Relaxed structures from a DFT study of Sn on P's site in free-standing monolayer phosphorene

They can include metastable forms and reference structures, such as a clean host or a free molecule. Learned potentials proposed many of the starting structures, and made any amorphous part.

A slab (P143Sn, charge +2, net moment 1 μB), relaxed in r2SCAN+rVV10:
144
Lattice="19.7268 0 0 0 27.5215 0 0 0 18" pbc="T T F"
P 14.755 11.874 7.536
P 18.057 11.867 7.539
P 3.273 13.326 7.526
P 6.551 13.325 7.532
P 9.825 13.329 7.526
P 13.111 13.338 7.511
P 16.411 13.336 7.5
P 19.711 13.331 7.507
P 1.663 16.45 7.465
P 4.957 16.448 7.473
P 8.251 16.45 7.481
P 11.536 16.451 7.481
P 14.814 16.454 7.475
P 18.098 16.453 7.468
P 0.02 17.92 7.475
P 3.314 17.917 7.47
P 6.608 17.913 7.474
P 9.897 17.916 7.48
P 13.177 17.923 7.483
P 16.458 17.924 7.482
P 1.698 21.016 7.499
P 5.029 20.986 7.494
P 8.336 21.017 7.513
P 18.115 21.049 7.531
P 11.606 21.084 7.549
P 3.379 22.453 7.539
P 6.678 22.463 7.537
P 1.779 25.471 7.534
P 16.334 8.812 7.639
P 1.625 11.858 7.563
P 4.911 11.855 7.582
P 8.187 11.857 7.576
P 11.466 11.868 7.559
P 14.86 21.085 7.561
P 0.052 22.49 7.569
P 9.949 22.523 7.584
P 16.502 22.549 7.623
P 13.235 22.565 7.618
P 14.689 7.333 7.738
P 9.755 8.689 7.743
P 13.024 8.768 7.686
P 19.693 8.762 7.697
P 5.105 25.511 7.678
P 11.417 7.26 7.805
P 17.992 7.348 7.753
P 3.261 8.731 7.753
P 6.495 8.67 7.777
P 8.324 25.695 7.805
P 11.618 25.746 7.821
P 18.156 25.666 7.756
P 3.418 26.939 7.834
P 0.183 26.969 7.783
P 17.996 2.991 7.922
P 16.287 4.381 7.875
P 19.683 4.393 7.856
P 4.85 7.213 7.895
P 8.129 7.212 7.872
P 1.607 7.285 7.855
P 14.941 25.806 7.861
P 6.631 27.088 7.904
P 9.943 27.173 7.944
P 13.256 27.221 7.941
P 16.624 27.246 7.925
P 11.44 2.692 8.046
P 14.771 2.786 7.971
P 9.748 4.112 8.031
P 13.062 4.171 7.976
P 8.101 2.644 8.101
P 6.392 4.044 8.147
P 4.732 2.582 8.257
P 3.095 4.048 8.326
P 1.315 2.736 8.437
P 3.285 14.191 9.599
P 6.573 14.195 9.606
P 9.859 14.191 9.603
P 13.147 14.184 9.592
P 16.436 14.18 9.583
P 19.724 14.185 9.585
P 11.509 15.647 9.582
P 14.795 15.643 9.574
P 18.08 15.646 9.566
P 1.641 15.653 9.568
P 4.931 15.656 9.578
P 8.221 15.654 9.585
P 0.041 18.712 9.578
P 3.334 18.711 9.572
P 6.635 18.708 9.577
P 9.927 18.717 9.584
P 13.201 18.721 9.589
P 16.478 18.715 9.588
P 1.689 20.175 9.58
P 4.99 20.167 9.582
P 8.283 20.17 9.593
P 11.566 20.185 9.614
P 14.842 20.184 9.623
P 18.125 20.175 9.602
P 1.757 24.593 9.585
P 13.087 9.679 9.74
P 16.373 9.683 9.707
P 19.672 9.678 9.745
P 1.598 11.138 9.692
P 4.894 11.135 9.715
P 8.167 11.117 9.705
P 11.442 11.131 9.686
P 14.731 11.143 9.661
P 18.028 11.14 9.663
P 3.41 23.144 9.675
P 0.066 23.209 9.703
P 6.691 23.168 9.669
P 9.967 23.257 9.715
P 13.255 23.309 9.746
P 5.05 24.619 9.739
P 3.244 9.678 9.789
P 6.523 9.661 9.802
P 9.807 9.661 9.776
P 16.519 23.274 9.763
P 8.294 24.67 9.814
P 11.591 24.741 9.835
P 18.187 24.722 9.781
P 19.574 5.28 9.919
P 11.413 6.545 9.942
P 14.672 6.659 9.881
P 17.94 6.734 9.891
P 14.903 24.771 9.865
P 16.705 0.582 10.033
P 13.09 5.13 10.016
P 16.327 5.225 9.958
P 8.129 6.501 10.01
P 1.55 6.668 10.011
P 3.411 27.329 10.014
P 6.565 0.227 10.07
P 9.907 0.346 10.082
P 13.254 0.435 10.057
P 11.534 1.855 10.13
P 14.903 1.925 10.062
P 17.999 2.45 10.082
P 9.79 5.058 10.072
P 4.853 6.559 10.055
P 4.772 1.544 10.243
P 8.178 1.743 10.155
P 6.467 5.053 10.161
P 3.16 5.152 10.265
Sn 0.798 27.376 10.296
P 0.474 2.368 10.535

A slab (P143Sn, charge +2, net moment 3 μB), relaxed in r2SCAN+rVV10:
144
Lattice="19.7268 0 0 0 27.5215 0 0 0 18" pbc="T T F"
P 1.663 16.433 7.54
P 4.957 16.437 7.548
P 14.814 16.437 7.547
P 18.101 16.434 7.542
P 0.02 17.905 7.527
P 3.313 17.901 7.527
P 6.609 17.897 7.529
P 9.897 17.902 7.529
P 13.175 17.901 7.527
P 16.459 17.902 7.527
P 1.697 20.999 7.505
P 5.03 20.973 7.5
P 8.336 21.003 7.519
P 18.116 21.03 7.53
P 11.604 21.067 7.548
P 3.379 22.437 7.527
P 6.677 22.449 7.524
P 1.775 25.479 7.496
P 14.754 11.878 7.646
P 18.058 11.868 7.646
P 3.271 13.328 7.623
P 6.553 13.326 7.627
P 9.826 13.334 7.624
P 13.11 13.336 7.614
P 16.411 13.333 7.605
P 19.71 13.335 7.609
P 8.251 16.434 7.552
P 11.533 16.432 7.551
P 14.858 21.072 7.556
P 0.052 22.477 7.555
P 9.949 22.513 7.567
P 13.233 22.55 7.598
P 16.503 22.532 7.605
P 5.104 25.517 7.632
P 16.334 8.835 7.707
P 1.624 11.86 7.662
P 4.911 11.862 7.676
P 8.188 11.859 7.669
P 11.464 11.869 7.66
P 18.164 25.669 7.726
P 19.682 4.406 7.847
P 11.414 7.276 7.843
P 14.688 7.359 7.78
P 17.992 7.372 7.792
P 3.26 8.749 7.813
P 6.496 8.684 7.836
P 9.753 8.71 7.804
P 13.021 8.787 7.753
P 19.695 8.787 7.76
P 8.329 25.689 7.757
P 11.619 25.741 7.777
P 14.946 25.807 7.821
P 3.416 26.94 7.803
P 0.187 26.98 7.785
P 14.769 2.801 7.947
P 17.994 3.005 7.909
P 16.287 4.393 7.868
P 4.849 7.232 7.934
P 8.13 7.224 7.908
P 1.606 7.302 7.893
P 6.637 27.086 7.857
P 9.945 27.175 7.892
P 13.258 27.216 7.894
P 16.627 27.243 7.889
P 11.439 2.7 8.015
P 9.748 4.128 8.018
P 13.06 4.184 7.965
P 8.103 2.651 8.072
P 6.39 4.045 8.141
P 4.735 2.582 8.239
P 3.094 4.041 8.316
P 1.309 2.737 8.41
P 1.757 24.597 9.546
P 0.04 18.724 9.617
P 3.333 18.728 9.615
P 6.637 18.725 9.619
P 9.927 18.728 9.621
P 13.2 18.735 9.619
P 16.478 18.73 9.619
P 1.688 20.19 9.598
P 4.991 20.18 9.599
P 8.286 20.186 9.611
P 11.566 20.2 9.627
P 14.842 20.195 9.631
P 18.125 20.19 9.615
P 6.692 23.184 9.648
P 3.284 14.201 9.693
P 6.575 14.205 9.697
P 9.859 14.198 9.699
P 13.145 14.196 9.691
P 16.436 14.193 9.682
P 19.724 14.193 9.684
P 1.641 15.665 9.652
P 4.932 15.663 9.66
P 8.222 15.666 9.666
P 11.506 15.661 9.662
P 14.794 15.653 9.655
P 18.082 15.659 9.65
P 0.067 23.212 9.679
P 3.412 23.153 9.655
P 9.968 23.261 9.69
P 13.253 23.316 9.717
P 16.519 23.275 9.735
P 5.049 24.629 9.696
P 13.082 9.668 9.82
P 16.374 9.675 9.788
P 19.675 9.666 9.823
P 1.598 11.133 9.786
P 4.895 11.125 9.803
P 8.168 11.111 9.793
P 11.438 11.123 9.782
P 14.729 11.13 9.766
P 18.03 11.131 9.765
P 8.299 24.683 9.773
P 18.184 24.724 9.751
P 11.592 24.75 9.797
P 14.904 24.77 9.827
P 19.576 5.266 9.923
P 14.67 6.644 9.911
P 17.943 6.721 9.92
P 9.804 9.646 9.852
P 3.245 9.67 9.862
P 6.524 9.653 9.873
P 6.576 0.216 10.023
P 9.911 0.333 10.034
P 13.254 0.428 10.012
P 16.706 0.58 9.998
P 14.901 1.915 10.028
P 13.087 5.116 10.018
P 16.328 5.216 9.96
P 8.13 6.487 10.035
P 11.41 6.533 9.969
P 1.55 6.653 10.038
P 3.403 27.329 9.981
P 8.184 1.736 10.119
P 11.535 1.849 10.091
P 18.003 2.442 10.062
P 9.789 5.036 10.074
P 4.851 6.536 10.08
P 4.78 1.522 10.222
P 6.469 5.037 10.165
P 3.157 5.131 10.266
Sn 0.792 27.356 10.308
P 0.472 2.358 10.504

A slab (P143Sn, charge +2, net moment 1 μB), relaxed in r2SCAN+rVV10:
144
Lattice="19.7268 0 0 0 27.5215 0 0 0 18" pbc="T T F"
P 1.692 25.638 7.697
P 8.224 25.618 7.74
P 11.504 25.618 7.74
P 18.034 25.639 7.699
P 0 27.03 7.736
P 9.864 27.087 7.749
P 8.214 21.002 7.848
P 11.513 21.002 7.848
P 0 22.495 7.848
P 3.291 22.491 7.843
P 6.571 22.473 7.81
P 9.864 22.461 7.799
P 13.156 22.473 7.81
P 16.437 22.491 7.843
P 4.935 25.657 7.771
P 14.792 25.659 7.773
P 3.307 27.148 7.82
P 6.598 27.104 7.766
P 13.129 27.105 7.767
P 16.42 27.149 7.824
P 8.218 2.794 7.907
P 11.509 2.794 7.907
P 6.572 17.91 7.937
P 9.864 17.904 7.93
P 13.155 17.91 7.936
P 1.642 21.036 7.887
P 4.923 21.009 7.874
P 14.804 21.009 7.874
P 18.086 21.036 7.888
P 4.937 2.772 7.973
P 14.791 2.77 7.974
P 6.568 4.25 8.023
P 13.16 4.248 8.021
P 9.864 4.252 7.988
P 1.644 11.851 8.049
P 4.928 11.854 8.044
P 8.218 11.862 8.04
P 11.51 11.862 8.04
P 14.8 11.854 8.043
P 18.084 11.851 8.048
P 0 13.316 8.019
P 3.284 13.321 8.017
P 6.571 13.324 8.013
P 9.864 13.323 8.012
P 13.157 13.324 8.012
P 16.443 13.321 8.017
P 4.926 16.446 7.962
P 8.216 16.444 7.958
P 11.511 16.444 7.957
P 14.802 16.446 7.962
P 1.642 16.454 7.964
P 18.085 16.454 7.964
P 0 17.919 7.96
P 3.286 17.919 7.952
P 16.442 17.919 7.952
P 3.261 4.2 8.126
P 16.468 4.197 8.126
P 4.929 7.281 8.123
P 8.217 7.305 8.089
P 11.51 7.305 8.088
P 14.799 7.281 8.121
P 0.001 8.713 8.132
P 3.272 8.728 8.121
P 16.456 8.728 8.12
P 6.565 8.758 8.09
P 9.864 8.764 8.083
P 13.162 8.759 8.089
P 1.651 2.686 8.213
P 18.078 2.684 8.214
P 0 4.13 8.232
P 1.641 7.25 8.177
P 18.087 7.25 8.176
P 8.227 24.806 9.84
P 11.5 24.806 9.841
P 1.661 24.852 9.789
P 18.066 24.851 9.79
P 6.645 0.347 9.877
P 13.082 0.347 9.879
P 9.863 0.364 9.858
P 8.247 1.825 9.939
P 11.479 1.825 9.94
P 9.864 23.342 9.87
P 0 23.422 9.921
P 3.302 23.379 9.923
P 6.58 23.351 9.881
P 13.147 23.351 9.881
P 16.426 23.378 9.923
P 4.956 24.834 9.866
P 14.772 24.833 9.867
P 3.398 0.349 9.972
P 16.329 0.35 9.976
P 5.024 1.796 9.998
P 14.703 1.796 10
P 0 18.783 10.036
P 3.288 18.779 10.029
P 6.578 18.773 10.013
P 9.864 18.778 10.003
P 13.15 18.773 10.013
P 16.439 18.78 10.029
P 1.644 20.246 9.995
P 4.936 20.244 9.987
P 8.219 20.24 9.966
P 11.508 20.24 9.966
P 14.791 20.244 9.987
P 18.083 20.246 9.995
P 6.589 4.983 10.15
P 9.864 4.985 10.117
P 13.139 4.982 10.148
P 8.219 11.072 10.147
P 11.509 11.072 10.147
P 0 14.187 10.092
P 3.287 14.185 10.093
P 6.574 14.186 10.09
P 9.864 14.189 10.088
P 13.154 14.186 10.089
P 16.44 14.184 10.092
P 1.644 15.651 10.069
P 4.93 15.654 10.069
P 8.218 15.651 10.065
P 11.51 15.651 10.064
P 14.798 15.654 10.068
P 18.084 15.651 10.069
P 3.317 4.987 10.23
P 16.411 4.986 10.229
P 4.954 6.462 10.212
P 8.227 6.453 10.171
P 11.501 6.453 10.17
P 14.774 6.461 10.21
P 0 9.604 10.202
P 3.289 9.603 10.196
P 6.575 9.605 10.175
P 9.864 9.609 10.169
P 13.153 9.605 10.174
P 16.439 9.603 10.195
P 1.644 11.069 10.158
P 4.931 11.074 10.152
P 14.796 11.074 10.152
P 18.083 11.069 10.158
Sn 0.001 0.103 10.251
P 1.852 1.843 10.294
P 17.877 1.843 10.297
P 0 4.98 10.303
P 1.658 6.445 10.276
P 18.069 6.445 10.275

A slab (P143Sn, charge +1), relaxed in r2SCAN+rVV10:
144
Lattice="19.7268 0 0 0 27.5215 0 0 0 18" pbc="T T F"
P 3.429 26.849 7.117
P 1.688 25.489 7.229
P 5.09 25.417 7.302
P 6.631 27.004 7.336
P 0.288 27.182 7.298
P 4.854 2.727 7.389
P 1.532 2.767 7.355
P 8.161 2.719 7.46
P 6.513 4.194 7.507
P 8.308 25.577 7.458
P 11.581 25.638 7.546
P 9.91 27.085 7.479
P 11.457 2.717 7.562
P 3.189 4.166 7.589
P 9.813 4.189 7.551
P 13.108 4.183 7.621
P 8.175 7.284 7.634
P 11.47 7.288 7.646
P 4.97 21.01 7.604
P 8.294 21.002 7.612
P 1.652 21.059 7.624
P 11.588 21.062 7.645
P 0.013 22.532 7.623
P 3.328 22.486 7.571
P 6.641 22.457 7.555
P 9.921 22.501 7.59
P 13.211 22.564 7.647
P 14.9 25.753 7.625
P 13.183 27.158 7.588
P 14.726 2.689 7.678
P 16.398 4.128 7.686
P 19.62 4.18 7.682
P 1.606 7.277 7.7
P 4.879 7.278 7.654
P 14.764 7.279 7.68
P 18.055 7.263 7.718
P 6.526 8.746 7.663
P 16.419 8.738 7.709
P 19.69 8.74 7.71
P 3.244 8.75 7.683
P 9.822 8.755 7.657
P 13.121 8.754 7.674
P 1.633 11.875 7.703
P 4.922 11.879 7.69
P 8.209 11.878 7.683
P 11.498 11.872 7.69
P 14.789 11.867 7.702
P 18.074 11.869 7.709
P 3.277 13.345 7.696
P 6.567 13.349 7.688
P 9.858 13.345 7.689
P 13.147 13.339 7.698
P 16.432 13.339 7.705
P 19.716 13.341 7.705
P 1.655 16.473 7.687
P 4.948 16.471 7.681
P 8.246 16.473 7.683
P 11.54 16.476 7.692
P 14.817 16.475 7.698
P 18.095 16.476 7.697
P 0.013 17.942 7.693
P 3.302 17.938 7.679
P 6.598 17.938 7.674
P 9.895 17.942 7.682
P 16.457 17.948 7.702
P 13.183 17.95 7.69
P 14.872 21.126 7.689
P 18.098 21.08 7.664
P 16.511 22.603 7.667
P 18.216 25.937 7.667
P 18.045 2.652 7.836
P 16.486 27.31 7.753
P 1.341 1.089 8.9
P 3.294 0.129 9.196
P 6.492 0.323 9.424
P 4.797 1.749 9.394
P 1.715 24.897 9.409
P 8.106 1.823 9.518
P 5.016 24.831 9.471
P 9.778 0.384 9.565
P 11.394 1.873 9.645
P 6.521 4.914 9.638
P 6.632 23.345 9.613
P 3.34 23.415 9.614
P 8.261 24.83 9.582
P 13.044 0.412 9.69
P 3.235 4.918 9.708
P 9.803 4.946 9.667
P 13.086 4.974 9.723
P 4.885 6.384 9.719
P 8.152 6.402 9.7
P 11.435 6.434 9.722
P 1.673 20.265 9.727
P 4.964 20.257 9.718
P 8.261 20.252 9.727
P 11.549 20.268 9.747
P 9.911 23.372 9.659
P 13.213 23.425 9.718
P 0.084 23.458 9.68
P 16.537 23.515 9.741
P 11.539 24.864 9.656
P 14.842 24.928 9.708
P 18.218 24.985 9.687
P 14.64 1.913 9.78
P 19.715 4.948 9.781
P 16.376 4.965 9.767
P 1.626 6.424 9.781
P 14.737 6.442 9.761
P 18.047 6.411 9.802
P 3.27 9.572 9.774
P 6.549 9.562 9.758
P 9.834 9.56 9.755
P 13.123 9.563 9.769
P 16.416 9.568 9.796
P 19.707 9.574 9.796
P 1.627 11.042 9.789
P 4.915 11.041 9.774
P 8.194 11.033 9.765
P 11.479 11.032 9.774
P 14.769 11.035 9.788
P 18.061 11.041 9.797
P 0.005 14.179 9.789
P 3.293 14.182 9.782
P 6.582 14.181 9.775
P 9.87 14.178 9.777
P 13.156 14.171 9.786
P 16.443 14.175 9.791
P 11.518 15.646 9.78
P 14.8 15.644 9.786
P 18.087 15.646 9.785
P 1.649 15.65 9.777
P 4.939 15.652 9.772
P 8.229 15.651 9.773
P 0.029 18.797 9.771
P 3.313 18.792 9.756
P 6.609 18.785 9.754
P 9.909 18.786 9.764
P 13.197 18.805 9.771
P 16.469 18.795 9.786
P 14.84 20.28 9.775
P 18.113 20.265 9.758
P 16.331 0.509 9.882
P 17.928 1.981 9.974
Sn 19.589 0.255 10.883

A slab (P143Sn, charge +1), relaxed in r2SCAN+rVV10:
144
Lattice="19.7268 0 0 0 27.5215 0 0 0 18" pbc="T T F"
P 8.219 11.873 7.55
P 11.508 11.873 7.55
P 6.572 13.339 7.544
P 9.864 13.344 7.54
P 13.155 13.339 7.544
P 1.643 16.464 7.544
P 4.93 16.459 7.54
P 8.219 16.453 7.536
P 11.508 16.453 7.535
P 14.797 16.459 7.54
P 18.085 16.464 7.544
P 6.577 17.925 7.545
P 9.864 17.924 7.54
P 13.151 17.925 7.545
P 8.222 2.724 7.614
P 11.506 2.724 7.614
P 6.575 4.189 7.632
P 9.864 4.194 7.604
P 13.153 4.189 7.632
P 4.936 7.287 7.611
P 8.22 7.303 7.585
P 11.507 7.303 7.585
P 14.791 7.287 7.61
P 0 8.722 7.617
P 3.276 8.733 7.604
P 16.451 8.733 7.604
P 6.572 8.767 7.577
P 9.864 8.773 7.572
P 13.156 8.767 7.577
P 1.643 11.865 7.569
P 4.93 11.868 7.558
P 14.798 11.868 7.557
P 18.084 11.865 7.569
P 0 13.329 7.557
P 3.285 13.333 7.552
P 16.443 13.333 7.552
P 0 17.929 7.557
P 3.288 17.928 7.552
P 16.44 17.928 7.552
P 4.933 21.047 7.586
P 8.218 21.042 7.579
P 11.509 21.042 7.579
P 14.794 21.047 7.586
P 1.642 21.076 7.6
P 18.086 21.076 7.6
P 3.299 22.524 7.642
P 6.577 22.516 7.609
P 9.864 22.509 7.6
P 13.15 22.516 7.609
P 16.429 22.524 7.642
P 8.216 25.603 7.629
P 11.511 25.603 7.629
P 9.864 27.071 7.612
P 4.944 2.713 7.678
P 14.784 2.713 7.678
P 3.274 4.156 7.701
P 16.454 4.156 7.701
P 1.642 7.257 7.656
P 18.086 7.257 7.656
P 0 22.539 7.655
P 4.914 25.643 7.708
P 14.814 25.643 7.708
P 1.654 25.652 7.73
P 18.074 25.652 7.73
P 6.581 27.081 7.655
P 13.147 27.08 7.655
P 0 4.08 7.802
P 3.288 27.122 7.783
P 16.44 27.122 7.783
P 1.664 2.653 7.904
P 18.063 2.654 7.904
P 0 27.06 7.902
P 8.221 11.073 9.649
P 11.507 11.073 9.649
P 0 14.172 9.643
P 3.289 14.17 9.639
P 6.576 14.167 9.633
P 9.864 14.166 9.631
P 13.152 14.167 9.633
P 16.439 14.17 9.639
P 1.645 15.634 9.634
P 4.933 15.635 9.632
P 8.22 15.635 9.628
P 11.507 15.635 9.628
P 14.795 15.635 9.631
P 18.083 15.634 9.634
P 6.58 18.725 9.645
P 9.864 18.724 9.64
P 13.148 18.725 9.645
P 6.638 0.41 9.73
P 9.864 0.406 9.692
P 13.089 0.409 9.729
P 8.253 1.884 9.7
P 11.475 1.884 9.7
P 6.592 5.032 9.716
P 9.864 5.03 9.692
P 13.136 5.032 9.716
P 4.953 6.505 9.715
P 8.229 6.503 9.686
P 11.499 6.503 9.686
P 14.775 6.505 9.714
P 0 9.596 9.689
P 3.292 9.596 9.681
P 6.58 9.601 9.664
P 9.864 9.604 9.66
P 13.147 9.601 9.663
P 16.436 9.596 9.681
P 1.645 11.057 9.669
P 4.933 11.064 9.657
P 14.794 11.064 9.657
P 18.082 11.057 9.669
P 0 18.739 9.657
P 3.289 18.735 9.652
P 16.438 18.735 9.652
P 1.646 20.198 9.672
P 4.939 20.194 9.665
P 8.222 20.194 9.66
P 11.505 20.194 9.66
P 14.789 20.194 9.665
P 18.081 20.198 9.672
P 6.593 23.297 9.718
P 9.864 23.301 9.703
P 13.135 23.297 9.717
P 8.227 24.774 9.719
P 11.501 24.774 9.718
P 5.03 1.883 9.764
P 14.698 1.882 9.764
P 0 5.025 9.835
P 3.319 5.032 9.769
P 16.409 5.032 9.769
P 1.657 6.48 9.769
P 18.071 6.48 9.769
P 0 23.312 9.771
P 3.316 23.281 9.758
P 16.411 23.281 9.758
P 1.673 24.743 9.786
P 18.055 24.743 9.786
P 4.951 24.764 9.779
P 14.776 24.764 9.779
P 3.381 0.465 9.88
P 16.347 0.465 9.88
P 1.818 1.967 10.016
P 17.91 1.967 10.015
Sn 0.001 0.211 10.465

A slab (P143Sn, net moment 1 μB), relaxed in r2SCAN+rVV10:
144
Lattice="19.7268 0 0 0 27.5215 0 0 0 18" pbc="T T F"
P 8.22 2.743 7.598
P 11.507 2.743 7.599
P 6.571 4.208 7.633
P 9.864 4.213 7.602
P 13.156 4.208 7.634
P 4.935 7.304 7.642
P 8.219 7.321 7.613
P 11.508 7.321 7.613
P 14.792 7.305 7.642
P 6.571 8.786 7.619
P 9.864 8.791 7.611
P 13.157 8.787 7.619
P 1.643 11.874 7.628
P 4.928 11.878 7.614
P 8.219 11.884 7.605
P 11.509 11.884 7.605
P 14.799 11.878 7.614
P 18.085 11.874 7.628
P 0 13.34 7.619
P 3.283 13.344 7.614
P 16.444 13.344 7.613
P 6.571 13.35 7.603
P 9.864 13.354 7.598
P 13.157 13.35 7.603
P 1.643 16.464 7.601
P 4.928 16.459 7.595
P 8.219 16.454 7.588
P 11.509 16.454 7.588
P 14.799 16.459 7.595
P 18.085 16.464 7.601
P 0.001 17.931 7.604
P 3.286 17.93 7.598
P 6.575 17.926 7.589
P 9.864 17.924 7.583
P 13.152 17.926 7.589
P 16.442 17.93 7.598
P 4.932 21.038 7.601
P 8.217 21.034 7.591
P 11.51 21.033 7.59
P 14.796 21.037 7.6
P 1.642 21.068 7.616
P 18.086 21.068 7.615
P 3.299 22.519 7.637
P 6.576 22.508 7.602
P 9.864 22.5 7.591
P 13.151 22.507 7.6
P 16.429 22.519 7.635
P 8.216 25.608 7.597
P 11.511 25.609 7.596
P 6.581 27.088 7.622
P 9.863 27.077 7.578
P 13.147 27.089 7.62
P 4.942 2.727 7.667
P 14.786 2.729 7.665
P 3.274 4.176 7.705
P 16.454 4.179 7.703
P 1.64 7.272 7.695
P 18.087 7.272 7.695
P 0 8.74 7.669
P 3.274 8.752 7.652
P 16.453 8.752 7.652
P 0.001 22.535 7.651
P 1.657 25.654 7.693
P 4.911 25.651 7.68
P 14.816 25.651 7.677
P 18.072 25.653 7.691
P 0.001 4.104 7.809
P 3.285 27.135 7.755
P 16.443 27.134 7.752
P 1.662 2.67 7.896
P 18.065 2.672 7.892
P 0.001 27.066 7.862
P 6.638 0.41 9.698
P 9.864 0.409 9.658
P 13.091 0.409 9.696
P 5.028 1.883 9.746
P 8.252 1.885 9.675
P 11.477 1.884 9.675
P 14.7 1.883 9.744
P 6.592 5.032 9.724
P 9.864 5.03 9.695
P 13.135 5.033 9.724
P 4.953 6.506 9.737
P 8.228 6.503 9.704
P 11.499 6.504 9.704
P 14.775 6.506 9.737
P 0 9.6 9.743
P 3.292 9.599 9.732
P 6.58 9.606 9.709
P 9.864 9.608 9.702
P 13.147 9.606 9.709
P 16.436 9.599 9.732
P 1.646 11.065 9.725
P 4.933 11.07 9.71
P 8.221 11.078 9.699
P 11.507 11.078 9.7
P 14.794 11.07 9.71
P 18.082 11.065 9.725
P 0 14.18 9.703
P 3.289 14.178 9.699
P 6.576 14.176 9.691
P 9.864 14.176 9.687
P 13.152 14.176 9.691
P 16.439 14.178 9.699
P 1.645 15.645 9.693
P 4.932 15.646 9.688
P 8.22 15.645 9.682
P 11.508 15.645 9.682
P 14.795 15.646 9.688
P 18.083 15.645 9.693
P 6.58 18.739 9.681
P 9.864 18.74 9.675
P 13.148 18.739 9.681
P 0 18.755 9.695
P 3.289 18.75 9.689
P 16.438 18.751 9.689
P 1.646 20.217 9.697
P 4.939 20.211 9.688
P 8.222 20.21 9.68
P 11.506 20.21 9.68
P 14.788 20.211 9.688
P 18.082 20.218 9.697
P 3.316 23.297 9.744
P 6.591 23.313 9.699
P 9.864 23.315 9.683
P 13.137 23.314 9.697
P 16.412 23.297 9.741
P 8.227 24.788 9.688
P 11.501 24.788 9.687
P 14.778 24.782 9.749
P 3.321 5.029 9.781
P 16.406 5.028 9.78
P 1.658 6.479 9.799
P 18.069 6.479 9.798
P 0 23.329 9.755
P 1.673 24.763 9.752
P 4.951 24.782 9.752
P 18.054 24.764 9.751
P 3.376 0.465 9.854
P 16.353 0.466 9.851
P 0 5.022 9.851
P 1.818 1.975 10.003
P 17.91 1.978 9.999
Sn -0.001 0.211 10.422

A slab (P143Sn, charge +1), relaxed in HSE06:
144
Lattice="19.7035 0 0 0 27.4992 0 0 0 18" pbc="T T F"
P 0 26.956 7.555
P 1.725 25.584 7.655
P 17.979 25.584 7.655
P 4.956 25.629 7.843
P 14.747 25.628 7.843
P 3.325 27.122 7.828
P 6.613 27.084 7.847
P 13.091 27.084 7.847
P 16.379 27.122 7.827
P 8.225 25.582 7.859
P 11.478 25.582 7.859
P 9.852 27.067 7.853
P 8.209 2.789 8.012
P 11.495 2.789 8.012
P 9.852 22.44 7.996
P 0 22.476 8.043
P 6.564 22.456 8.013
P 13.14 22.456 8.013
P 4.93 2.755 8.089
P 14.774 2.756 8.089
P 6.555 4.244 8.145
P 13.149 4.244 8.145
P 9.852 4.259 8.102
P 1.644 21.029 8.139
P 4.904 21.011 8.13
P 8.202 20.977 8.081
P 11.502 20.977 8.082
P 14.8 21.011 8.13
P 18.06 21.029 8.139
P 3.277 22.493 8.065
P 16.427 22.493 8.065
P 8.206 16.451 8.241
P 11.498 16.451 8.241
P 3.281 17.926 8.243
P 6.562 17.92 8.221
P 9.852 17.916 8.21
P 13.142 17.92 8.222
P 16.423 17.926 8.243
P 3.247 4.166 8.273
P 16.457 4.166 8.273
P 4.918 7.277 8.301
P 8.207 7.299 8.259
P 11.497 7.299 8.259
P 14.786 7.277 8.301
P 0 8.716 8.34
P 3.266 8.729 8.325
P 16.438 8.729 8.325
P 6.555 8.756 8.288
P 9.852 8.766 8.277
P 13.149 8.756 8.288
P 1.641 11.859 8.306
P 4.923 11.863 8.296
P 8.209 11.867 8.287
P 11.495 11.867 8.287
P 14.781 11.863 8.296
P 18.063 11.859 8.306
P 0 13.327 8.294
P 3.28 13.33 8.291
P 6.564 13.334 8.282
P 9.852 13.336 8.277
P 13.14 13.334 8.282
P 16.424 13.33 8.291
P 1.64 16.46 8.257
P 4.919 16.454 8.251
P 14.785 16.454 8.252
P 18.064 16.46 8.257
P 0 17.926 8.252
P 1.642 2.652 8.354
P 18.061 2.652 8.354
P 0 4.104 8.385
P 1.638 7.248 8.357
P 18.066 7.248 8.357
P 1.635 24.953 9.777
P 18.069 24.953 9.777
P 9.852 0.358 9.949
Sn 0 0.086 10.014
P 3.413 0.272 9.99
P 6.652 0.327 9.952
P 13.052 0.327 9.952
P 16.291 0.272 9.99
P 8.238 1.826 10.027
P 11.466 1.826 10.027
P 6.567 23.386 10.041
P 9.852 23.355 10.032
P 13.137 23.386 10.041
P 0 23.521 10.047
P 8.223 24.832 9.968
P 11.481 24.832 9.968
P 4.966 24.895 9.957
P 14.738 24.895 9.957
P 5.011 1.75 10.083
P 14.693 1.75 10.083
P 3.277 23.49 10.09
P 16.427 23.49 10.091
P 9.852 4.945 10.231
P 1.641 20.275 10.244
P 4.929 20.273 10.239
P 8.21 20.271 10.202
P 11.493 20.271 10.202
P 14.775 20.273 10.239
P 18.063 20.275 10.244
P 6.583 4.943 10.269
P 13.121 4.943 10.269
P 8.218 6.419 10.313
P 11.486 6.419 10.314
P 9.852 14.184 10.346
P 1.642 15.649 10.342
P 18.062 15.649 10.342
P 4.926 15.651 10.338
P 8.209 15.654 10.329
P 11.495 15.654 10.33
P 14.778 15.651 10.338
P 0 18.807 10.306
P 3.284 18.806 10.298
P 6.57 18.799 10.276
P 9.852 18.799 10.263
P 13.134 18.799 10.277
P 16.42 18.806 10.299
P 1.861 1.739 10.408
P 17.842 1.739 10.408
P 0 4.947 10.445
P 3.309 4.946 10.366
P 16.395 4.946 10.366
P 1.657 6.41 10.43
P 4.948 6.419 10.362
P 14.756 6.419 10.362
P 18.047 6.41 10.43
P 0 9.575 10.406
P 3.286 9.576 10.395
P 6.568 9.573 10.369
P 9.852 9.573 10.361
P 13.135 9.573 10.369
P 16.418 9.576 10.395
P 1.643 11.044 10.387
P 4.928 11.045 10.376
P 8.21 11.044 10.365
P 11.494 11.044 10.365
P 14.776 11.045 10.376
P 18.061 11.044 10.387
P 0 14.181 10.36
P 3.284 14.181 10.358
P 6.569 14.181 10.35
P 13.135 14.181 10.351
P 16.42 14.181 10.358
